Relaxed structures from a DFT study of the etch step (*O)2Si(OH)2 + HF(g) → (*O)2SiF(OH) + H2O(g) (HF replacing OH) on amorphous SiO2 with 4.1 OH per nm²

They can include metastable forms and reference structures, such as a clean host or a free molecule. Learned potentials proposed many of the starting structures, and made any amorphous part.

A slab (FH13O60Si29), relaxed in r2SCAN+rVV10 with the first 34 atoms held:
103
Lattice="12.0481 0 0 -0.1842 12.0409 0 0 0 25" pbc="T T F"
H 6.495 8.504 6
H 1.397 2.37 6.221
H 5.891 4.253 6.189
H 11.44 11.547 6.235
O 0.269 11.591 6.618
O 0.771 2.226 6.933
O 8.161 3.645 7.092
H 10.633 4.226 7.212
Si 6.606 3.958 7.436
Si 6.571 8.685 7.449
Si 0.771 0.764 7.654
O 7.192 10.182 7.744
H 2.94 4.14 7.884
Si 9.444 3.98 8.027
O 5.941 2.668 8.148
O 7.549 7.546 8.092
O 5.076 8.57 8.086
O 2.237 0.405 8.21
O 6.488 5.182 8.481
O 9.145 0.083 8.704
O 11.695 0.874 8.784
O 9.067 5.368 8.81
O 3.884 10.753 8.875
O 9.703 2.679 8.951
Si 7.654 6.183 8.968
Si 7.948 10.878 9.001
Si 3.326 0.06 9.347
Si 10.2 1.178 9.301
Si 4.285 9.267 9.312
O 8.806 9.659 9.647
O 2.968 8.441 9.835
O 6.863 11.426 10.101
O 5.329 9.28 10.562
O 2.308 11.819 10.685
Si 3.015 4.3 9.33
O 3.02 5.895 9.459
O 4.471 1.163 9.657
Si 5.361 2.513 9.665
O 4.385 3.747 9.988
O 1.805 3.604 10.155
O 7.306 6.437 10.525
Si 2.849 7.021 10.575
O 6.528 2.607 10.801
O 10.339 1.098 10.904
Si 9.198 9.474 11.215
O 1.408 6.788 11.279
O 11.726 3.28 11.538
O 10.674 10.015 11.5
O 4.136 7.031 11.578
Si 1.295 3.324 11.671
O 9.001 7.961 11.717
Si 7.101 11.483 11.705
O 9.031 3.179 11.769
Si 10.449 2.371 11.911
Si 4.964 8.4 11.915
Si 7.604 2.429 12
Si 7.66 7.078 11.955
Si 2.005 0.293 12.138
O 7.953 0.853 12.071
O 8.168 10.35 12.104
O 1.952 1.927 12.211
O 0.321 11.815 12.369
O 6.405 7.97 12.516
O 1.682 4.584 12.646
O 5.855 11.3 12.717
Si 1.167 6.135 12.754
Si 11.414 10.605 12.812
O 3.978 9.258 12.858
O 7.969 5.982 13.094
O 2.761 11.627 13.259
O 10.711 1.85 13.405
O 11.706 6.174 13.35
O 0.227 9.356 13.358
O 7.107 2.765 13.509
O 1.952 7.202 13.712
O 10.332 11.255 13.861
Si 3.362 10.283 13.954
Si 1.155 8.48 14.366
H 7.976 10.271 14.406
Si 5.955 11.241 14.367
Si 10.322 0.719 14.489
Si 8.371 6.17 14.658
Si 7.372 1.848 14.844
O 9.695 7.097 14.76
O 6.252 0.703 14.921
O 8.795 1.074 14.912
Si 11.234 6.587 14.882
O 2.277 9.513 14.882
O 7.122 10.224 14.853
O 4.564 10.686 14.94
H 6.867 7.763 15.286
O 8.768 4.786 15.366
O 0.126 7.81 15.419
O 7.119 6.85 15.476
H 8.154 4.096 15.711
O 11.312 0.754 15.76
O 11.389 5.345 15.896
H 10.565 4.84 15.969
H 6.065 5.746 15.999
O 7.259 2.827 16.137
H 6.456 3.369 16.247
F 5.581 4.953 16.232
H 11.406 1.56 16.27

A slab (FH13O60Si29), relaxed in r2SCAN+rVV10 with the first 34 atoms held:
103
Lattice="12.0481 0 0 -0.1842 12.0409 0 0 0 25" pbc="T T F"
H 6.495 8.504 6
H 1.397 2.37 6.221
H 5.891 4.253 6.189
H 11.44 11.547 6.235
O 0.269 11.591 6.618
O 0.771 2.226 6.933
O 8.161 3.645 7.092
H 10.633 4.226 7.212
Si 6.606 3.958 7.436
Si 6.571 8.685 7.449
Si 0.771 0.764 7.654
O 7.192 10.182 7.744
H 2.94 4.14 7.884
Si 9.444 3.98 8.027
O 5.941 2.668 8.148
O 7.549 7.546 8.092
O 5.076 8.57 8.086
O 2.237 0.405 8.21
O 6.488 5.182 8.481
O 9.145 0.083 8.704
O 11.695 0.874 8.784
O 9.067 5.368 8.81
O 3.884 10.753 8.875
O 9.703 2.679 8.951
Si 7.654 6.183 8.968
Si 7.948 10.878 9.001
Si 3.326 0.06 9.347
Si 10.2 1.178 9.301
Si 4.285 9.267 9.312
O 8.806 9.659 9.647
O 2.968 8.441 9.835
O 6.863 11.426 10.101
O 5.329 9.28 10.562
O 2.308 11.819 10.685
Si 3.012 4.297 9.331
O 3.004 5.892 9.467
O 4.471 1.166 9.661
Si 5.363 2.518 9.667
O 4.384 3.752 9.985
O 1.809 3.586 10.154
O 7.326 6.402 10.545
Si 2.842 7.023 10.578
O 6.53 2.638 10.803
O 10.361 1.095 10.9
Si 9.195 9.474 11.217
O 1.403 6.789 11.291
O 10.689 9.974 11.498
O 11.737 3.278 11.556
O 4.127 7.036 11.583
O 9.058 3.195 11.746
Si 1.305 3.311 11.672
O 8.993 7.959 11.716
Si 7.115 11.502 11.705
Si 10.459 2.365 11.908
Si 4.953 8.409 11.911
O 7.984 0.875 12.001
Si 7.628 2.446 11.981
Si 7.647 7.089 11.965
Si 2.007 0.281 12.139
O 8.178 10.366 12.101
O 1.95 1.913 12.219
O 0.333 11.776 12.352
O 6.402 8.006 12.482
O 1.703 4.571 12.642
O 5.875 11.378 12.742
Si 1.181 6.115 12.759
Si 11.454 10.546 12.8
O 3.985 9.274 12.862
O 7.909 6.096 13.221
O 0.274 9.297 13.339
O 2.754 11.622 13.271
O 10.703 1.822 13.401
O 11.717 6.139 13.358
O 7.182 2.77 13.504
O 1.98 7.157 13.729
O 10.408 11.185 13.881
Si 3.366 10.285 13.966
Si 1.186 8.437 14.378
Si 5.934 11.362 14.393
Si 10.331 0.655 14.453
Si 8.203 6.621 14.737
O 9.708 7.212 14.748
O 8.75 0.84 14.75
Si 7.464 1.857 14.843
H 8.029 10.713 14.791
Si 11.194 6.584 14.853
O 2.298 9.486 14.893
O 7.134 10.37 14.899
O 4.568 10.726 14.939
O 6.234 0.812 14.975
H 7.157 8.687 15.043
O 7.155 7.733 15.288
O 0.147 7.751 15.419
O 11.247 0.765 15.776
O 11.188 5.278 15.808
O 8.074 5.401 15.817
H 7.745 3.749 15.946
O 7.603 2.8 16.121
H 11.296 1.602 16.241
H 10.375 5.11 16.295
H 7.547 5.668 16.6
H 6.585 7.315 16.737
F 6.487 6.741 17.498

A slab (FH13O60Si29), relaxed in r2SCAN+rVV10 with the first 34 atoms held:
103
Lattice="12.0481 0 0 -0.1842 12.0409 0 0 0 25" pbc="T T F"
H 6.495 8.504 6
H 1.397 2.37 6.221
H 5.891 4.253 6.189
H 11.44 11.547 6.235
O 0.269 11.591 6.618
O 0.771 2.226 6.933
O 8.161 3.645 7.092
H 10.633 4.226 7.212
Si 6.606 3.958 7.436
Si 6.571 8.685 7.449
Si 0.771 0.764 7.654
O 7.192 10.182 7.744
H 2.94 4.14 7.884
Si 9.444 3.98 8.027
O 5.941 2.668 8.148
O 7.549 7.546 8.092
O 5.076 8.57 8.086
O 2.237 0.405 8.21
O 6.488 5.182 8.481
O 9.145 0.083 8.704
O 11.695 0.874 8.784
O 9.067 5.368 8.81
O 3.884 10.753 8.875
O 9.703 2.679 8.951
Si 7.654 6.183 8.968
Si 7.948 10.878 9.001
Si 3.326 0.06 9.347
Si 10.2 1.178 9.301
Si 4.285 9.267 9.312
O 8.806 9.659 9.647
O 2.968 8.441 9.835
O 6.863 11.426 10.101
O 5.329 9.28 10.562
O 2.308 11.819 10.685
Si 3.019 4.294 9.329
O 3.029 5.892 9.46
O 4.472 1.163 9.659
Si 5.369 2.511 9.67
O 4.385 3.742 9.99
O 1.804 3.602 10.152
O 7.304 6.417 10.536
Si 2.856 7.02 10.569
O 6.531 2.622 10.81
O 10.35 1.097 10.902
Si 9.197 9.468 11.213
O 1.41 6.778 11.27
O 11.725 3.285 11.549
O 10.688 9.971 11.498
O 4.131 7.04 11.586
Si 1.293 3.312 11.664
O 8.995 7.948 11.705
Si 7.112 11.482 11.713
O 9.043 3.18 11.774
Si 10.452 2.362 11.917
Si 4.952 8.416 11.916
O 7.958 0.86 12.047
Si 7.61 2.433 12.012
Si 7.645 7.089 11.955
Si 1.991 0.282 12.132
O 8.179 10.351 12.088
O 1.936 1.915 12.21
O 0.318 11.776 12.34
O 6.399 7.999 12.505
O 1.702 4.567 12.645
Si 1.192 6.116 12.738
O 5.871 11.305 12.74
Si 11.42 10.569 12.807
O 3.972 9.269 12.869
O 7.92 6.06 13.174
O 11.73 6.122 13.349
O 2.731 11.624 13.264
O 10.728 1.831 13.407
O 0.232 9.313 13.366
O 7.138 2.776 13.522
O 1.972 7.174 13.708
O 10.378 11.224 13.874
Si 3.354 10.297 13.963
Si 1.177 8.453 14.365
Si 5.939 11.304 14.391
Si 10.307 0.69 14.472
Si 8.267 6.476 14.707
O 9.73 7.178 14.736
O 8.767 0.986 14.837
Si 11.219 6.589 14.836
H 6.926 8.28 14.76
O 7.131 10.294 14.809
Si 7.396 1.875 14.88
O 2.28 9.498 14.891
O 4.531 10.747 14.944
O 6.236 0.754 14.96
O 7.172 7.519 15.316
O 0.167 7.74 15.425
O 11.279 0.923 15.749
O 8.305 5.198 15.702
H 7.429 10.245 15.733
O 11.095 5.307 15.836
H 11.802 4.663 15.919
H 9.205 4.977 15.996
H 7.491 3.738 16.074
O 7.298 2.79 16.183
H 11.356 0.227 16.403
H 7.606 8.428 16.609
F 7.851 9.177 17.149

A slab (FH13O60Si29), relaxed in r2SCAN+rVV10 with the first 34 atoms held:
103
Lattice="12.0481 0 0 -0.1842 12.0409 0 0 0 25" pbc="T T F"
H 6.495 8.504 6
H 1.397 2.37 6.221
H 5.891 4.253 6.189
H 11.44 11.547 6.235
O 0.269 11.591 6.618
O 0.771 2.226 6.933
O 8.161 3.645 7.092
H 10.633 4.226 7.212
Si 6.606 3.958 7.436
Si 6.571 8.685 7.449
Si 0.771 0.764 7.654
O 7.192 10.182 7.744
H 2.94 4.14 7.884
Si 9.444 3.98 8.027
O 5.941 2.668 8.148
O 7.549 7.546 8.092
O 5.076 8.57 8.086
O 2.237 0.405 8.21
O 6.488 5.182 8.481
O 9.145 0.083 8.704
O 11.695 0.874 8.784
O 9.067 5.368 8.81
O 3.884 10.753 8.875
O 9.703 2.679 8.951
Si 7.654 6.183 8.968
Si 7.948 10.878 9.001
Si 3.326 0.06 9.347
Si 10.2 1.178 9.301
Si 4.285 9.267 9.312
O 8.806 9.659 9.647
O 2.968 8.441 9.835
O 6.863 11.426 10.101
O 5.329 9.28 10.562
O 2.308 11.819 10.685
Si 3.014 4.299 9.33
O 3.018 5.895 9.46
O 4.471 1.163 9.658
Si 5.361 2.514 9.665
O 4.384 3.747 9.988
O 1.804 3.603 10.155
O 7.305 6.44 10.524
Si 2.849 7.021 10.575
O 6.528 2.609 10.802
O 10.338 1.097 10.903
Si 9.197 9.475 11.215
O 1.408 6.789 11.28
O 11.726 3.278 11.542
O 10.674 10.015 11.499
O 4.136 7.031 11.578
Si 1.295 3.323 11.671
O 9.001 7.962 11.719
Si 7.1 11.484 11.705
O 9.032 3.178 11.77
Si 10.449 2.369 11.912
Si 4.964 8.4 11.915
Si 7.604 2.43 12.001
Si 7.66 7.079 11.955
Si 2.005 0.293 12.138
O 7.952 0.854 12.071
O 8.167 10.351 12.105
O 1.955 1.927 12.21
O 0.32 11.816 12.366
O 6.405 7.969 12.518
O 1.684 4.584 12.645
O 5.853 11.3 12.716
Si 1.168 6.134 12.755
Si 11.416 10.605 12.81
O 3.978 9.257 12.859
O 7.969 5.977 13.087
O 11.706 6.172 13.349
O 2.759 11.626 13.258
O 10.709 1.846 13.407
O 0.232 9.356 13.352
O 7.107 2.767 13.51
O 1.952 7.199 13.715
O 10.337 11.252 13.862
Si 3.36 10.283 13.955
Si 1.155 8.48 14.365
H 7.976 10.279 14.413
Si 5.951 11.245 14.366
Si 10.319 0.714 14.49
Si 8.38 6.14 14.651
Si 7.37 1.847 14.843
O 9.693 7.081 14.761
O 6.243 0.709 14.918
O 8.789 1.065 14.906
Si 11.236 6.584 14.882
O 2.277 9.512 14.883
O 7.12 10.233 14.854
O 4.561 10.687 14.94
O 8.791 4.747 15.331
H 6.847 7.697 15.293
O 0.122 7.812 15.416
O 7.124 6.792 15.487
H 8.176 4.072 15.704
O 11.303 0.753 15.766
O 11.402 5.345 15.899
H 10.591 4.819 15.957
H 6.075 5.703 16.021
O 7.269 2.819 16.142
H 11.346 1.539 16.312
H 6.468 3.361 16.266
F 5.584 4.918 16.27
